Relaxed structures from a DFT study of CH2 adsorbed on bare α-Al2O3(0001)

They can include metastable forms and reference structures, such as a clean host or a free molecule. Learned potentials proposed many of the starting structures, and made any amorphous part.

A slab (Al56CH2O84), relaxed in r2SCAN+rVV10 with the first 35 atoms held:
143
Lattice="12.5758 0 0 -6.2879 10.891 0 0 0 24" pbc="T T F"
Al 0.001 0 5
Al 8.085 1.556 5
Al 3.594 3.112 5
Al -0.897 4.668 5
Al 7.187 6.224 5
Al 2.696 7.78 5
Al -1.796 9.335 5
O 11.002 0.59 5.137
O 1.299 1.069 5.137
O 3.871 1.453 5.137
O 6.511 2.146 5.137
O 9.383 2.625 5.137
O -0.621 3.009 5.137
O 2.019 3.702 5.137
O 4.892 4.181 5.137
O 7.464 4.565 5.137
O -2.472 5.258 5.137
O 0.401 5.737 5.137
O 2.972 6.121 5.137
O 5.612 6.814 5.137
O -4.091 7.293 5.137
O -1.519 7.677 5.137
O 1.121 8.369 5.137
O 3.994 8.848 5.137
O 6.565 9.233 5.137
O -3.37 9.925 5.137
O -0.498 10.404 5.137
O 2.074 10.789 5.137
Al 5.391 1.038 6.002
Al 0.899 2.594 6.002
Al 8.984 4.149 6.002
Al 4.492 5.705 6.002
Al 0.001 7.261 6.002
Al -4.49 8.817 6.002
Al 3.594 10.373 6.002
Al 2.694 0.52 6.282
Al 10.782 2.075 6.285
Al 6.29 3.632 6.283
Al 1.796 5.187 6.284
Al -2.694 6.741 6.283
Al 5.39 8.299 6.283
Al 0.9 9.854 6.283
O 4.278 0.062 7.285
O 6.791 0.562 7.283
O 9.594 0.934 7.281
O -0.213 1.618 7.281
O 2.302 2.116 7.279
O 5.101 2.489 7.283
O 7.867 3.173 7.283
O 10.38 3.675 7.276
O 0.615 4.047 7.282
O 3.379 4.734 7.278
O 5.893 5.229 7.281
O 8.693 5.602 7.281
O -1.112 6.286 7.281
O 1.404 6.786 7.282
O 4.204 7.158 7.283
O 6.971 7.84 7.281
O -3.088 8.338 7.28
O -0.285 8.714 7.282
O 2.481 9.398 7.282
O 4.997 9.896 7.282
O -4.777 10.265 7.278
Al 0.006 0.002 8.176
Al 8.088 1.556 8.177
Al 3.586 3.117 8.159
Al -0.898 4.663 8.173
Al 7.186 6.222 8.177
Al 2.696 7.782 8.178
Al -1.793 9.33 8.173
Al 5.39 1.038 8.578
Al 0.894 2.598 8.615
Al 8.984 4.151 8.583
Al 4.491 5.711 8.583
Al 0.004 7.257 8.585
Al -4.495 8.811 8.577
Al 3.6 10.376 8.584
O 8.376 0.107 9.477
O 11.182 0.482 9.475
O 1.128 0.966 9.466
O 3.872 1.659 9.485
O 6.676 2.031 9.485
O 9.197 2.535 9.48
O -0.63 3.23 9.454
O 2.211 3.585 9.477
O 4.713 4.089 9.472
O 7.474 4.773 9.479
O -2.305 5.149 9.479
O 0.219 5.644 9.478
O 2.985 6.324 9.486
O 5.785 6.703 9.479
O 8.3 7.201 9.479
O -1.505 7.886 9.477
O 1.296 8.257 9.48
O 3.812 8.758 9.478
O 6.585 9.441 9.481
O -3.194 9.804 9.468
O -0.682 10.316 9.484
Al 2.691 0.493 10.426
Al 10.799 2.085 10.474
Al 6.292 3.634 10.476
Al 1.784 5.167 10.493
Al -2.693 6.74 10.475
Al 5.394 8.311 10.475
Al 0.907 9.854 10.477
Al 3.601 3.141 10.72
Al 0.01 0.037 10.762
Al 8.095 1.558 10.759
Al -0.891 4.66 10.75
Al 7.184 6.227 10.758
Al 2.696 7.776 10.759
Al -1.791 9.334 10.758
O 6.973 0.448 11.622
O 9.613 1.144 11.621
O -0.389 1.557 11.603
O 2.453 2.025 11.626
O 5.096 2.697 11.619
O 7.683 3.082 11.623
O -2.016 3.565 11.631
O 0.613 4.238 11.614
O 3.198 4.632 11.63
O 6.062 5.117 11.621
O 8.703 5.811 11.624
O -1.298 6.192 11.617
O 1.577 6.669 11.628
O 4.218 7.373 11.626
O 6.785 7.751 11.624
O -2.917 8.233 11.619
O -0.273 8.92 11.624
O 2.304 9.306 11.621
O 5.182 9.798 11.621
O -4.753 10.488 11.614
O -2.205 10.873 11.607
Al 5.398 1.039 11.716
Al -4.495 8.822 11.741
Al 8.983 4.153 11.756
Al 4.489 5.714 11.758
Al 0.001 7.258 11.761
Al 3.603 10.377 11.761
Al 0.793 2.641 12.198
C 2.325 2.024 13.172
H 2.452 0.996 13.497
H 3.1 2.683 13.556
